Relaxed crystal structures

CoTe2 (P-3m1), relaxed in PBEsol:
{"group": "P-3m1", "cell": {"a": 3.73, "c": 5.376}, "sites": [["Co", "1a", 0, 0, 0], ["Te", "2d", "1/3", "2/3", 0.2428]]}

CoSb (P6/mmm), relaxed in r2SCAN:
{"group": "P6/mmm", "cell": {"a": 5.402, "c": 4.034}, "sites": [["Co", "3f", 0.5, 0, 0], ["Sb", "1a", 0, 0, 0], ["Sb", "2d", "1/3", "2/3", 0.5]]}

VCo (P4/mmm), no spin, relaxed in r2SCAN:
{"group": "P4/mmm", "cell": {"a": 2.577, "c": 3.436}, "sites": [["Co", "1a", 0, 0, 0], ["V", "1d", 0.5, 0.5, 0.5]]}

CoTe2 (Pnnm), relaxed in PBEsol:
{"group": "Pnnm", "cell": {"a": 5.258, "b": 6.187, "c": 3.864}, "sites": [["Co", "2a", 0, 0, 0], ["Te", "4g", 0.2296, 0.3605, 0]]}

Ti2CoCu (P4/mmm), relaxed in r2SCAN:
{"group": "P4/mmm", "cell": {"a": 3.028, "c": 6.061}, "sites": [["Co", "1a", 0, 0, 0], ["Cu", "1b", 0, 0, 0.5], ["Ti", "2h", 0.5, 0.5, 0.2436]]}
